Relaxed crystal structures

ZrCr2H4 (I41/a), no spin, relaxed in r2SCAN:
{"group": "I4_1/a", "origin": 1, "cell": {"a": 5.278, "c": 7.774}, "sites": [["Zr", "4a", 0, 0, 0], ["Cr", "8d", 0, 0.25, 0.625], ["H", "16f", 0.1966, 0.3257, 0.0575]]}

TiV2H4 (I4/mmm), relaxed in r2SCAN:
{"group": "I4/mmm", "cell": {"a": 3.088, "c": 11.02}, "sites": [["Ti", "2a", 0, 0, 0], ["V", "4e", 0, 0, 0.3156], ["H", "8g", 0, 0.5, 0.0973]]}

MgNi2H4 (I4/mmm), relaxed in r2SCAN:
{"group": "I4/mmm", "cell": {"a": 3.107, "c": 10.57}, "sites": [["Mg", "2a", 0, 0, 0], ["Ni", "4e", 0, 0, 0.3292], ["H", "8g", 0, 0.5, 0.1296]]}

LiV2H4 (C2/m), relaxed in r2SCAN:
{"group": "C2/m", "cell": {"a": 4.803, "b": 3.091, "c": 7.762, "beta": 107.2}, "sites": [["Li", "2a", 0, 0, 0], ["V", "4i", 0.409, 0, 0.6769], ["H", "4i", 0.1244, 0, 0.7927], ["H", "4i", 0.2865, 0, 0.4176]]}

LiV2H4 (C2/m), no spin, relaxed in r2SCAN:
{"group": "C2/m", "cell": {"a": 4.649, "b": 2.991, "c": 7.708, "beta": 108.15}, "sites": [["Li", "2a", 0, 0, 0], ["V", "4i", 0.4119, 0, 0.6706], ["H", "4i", 0.1409, 0, 0.798], ["H", "4i", 0.2844, 0, 0.4218]]}

TiCr2H4 (I4/mmm), relaxed in r2SCAN:
{"group": "I4/mmm", "cell": {"a": 2.985, "c": 12.455}, "sites": [["Ti", "2a", 0, 0, 0], ["Cr", "4e", 0, 0, 0.3203], ["H", "8g", 0, 0.5, 0.0937]]}

ScFe2H4 (I41/a), relaxed in r2SCAN:
{"group": "I4_1/a", "origin": 1, "cell": {"a": 5.268, "c": 7.895}, "sites": [["Sc", "4a", 0, 0, 0], ["Fe", "8d", 0, 0.25, 0.625], ["H", "16f", 0.1844, 0.3274, 0.0563]]}

Li2NiH4 (I4/mmm), relaxed in r2SCAN:
{"group": "I4/mmm", "cell": {"a": 4.622, "c": 5.423}, "sites": [["Li", "4d", 0, 0.5, 0.25], ["Ni", "2a", 0, 0, 0], ["H", "8h", 0.2303, 0.2303, 0]]}

Li2CoH4 (I4/mmm), relaxed in r2SCAN:
{"group": "I4/mmm", "cell": {"a": 3.209, "c": 9.655}, "sites": [["Li", "4e", 0, 0, 0.3605], ["Co", "2a", 0, 0, 0], ["H", "4c", 0, 0.5, 0], ["H", "4e", 0, 0, 0.1617]]}

Li2FeH4 (I4/mmm), relaxed in r2SCAN:
{"group": "I4/mmm", "cell": {"a": 3.186, "c": 9.866}, "sites": [["Li", "4e", 0, 0, 0.3568], ["Fe", "2a", 0, 0, 0], ["H", "4c", 0, 0.5, 0], ["H", "4e", 0, 0, 0.1622]]}
